Relaxed crystal structures

CuAu2VTe4 (P-42m), relaxed in r2SCAN+rVV10:
{"group": "P-42m", "cell": {"a": 6.118, "c": 5.947}, "sites": [["Au", "2e", 0.5, 0, 0], ["Cu", "1b", 0.5, 0.5, 0.5], ["V", "1d", 0.5, 0.5, 0], ["Te", "4n", 0.2578, 0.2578, 0.2656]]}

CuAu2NbTe4 (P-42m), relaxed in r2SCAN+rVV10:
{"group": "P-42m", "cell": {"a": 6.159, "c": 5.988}, "sites": [["Au", "2e", 0.5, 0, 0], ["Cu", "1b", 0.5, 0.5, 0.5], ["Nb", "1d", 0.5, 0.5, 0], ["Te", "4n", 0.2521, 0.2521, 0.271]]}
